Relaxed surfaces of SiAsHf2Te2 (P-4m2)

Miller indices refer to the conventional cell with roughly a = 3.7 Å, c = 10.4 Å. A slab's termination, or an adsorbate's site, needn't be the most stable one. Unless it was free, the lattice is the bulk crystal's, which may come from another functional.

A (001) slab (2 As, 4 Hf, 2 Si and 4 Te atoms), relaxed in r2SCAN:
12
Lattice="3.719 0 0 0 3.719 0 0 0 32.2006" pbc="T T F"
Te 0 1.859 7.497
Hf 1.859 0 8.889
Si 0 0 10.932
As 1.859 1.859 10.932
Hf 0 1.859 12.976
Te 1.859 0 14.364
Te 0 1.859 17.837
Hf 1.859 0 19.225
Si 0 0 21.268
As 1.859 1.859 21.268
Hf 0 1.859 23.312
Te 1.859 0 24.703
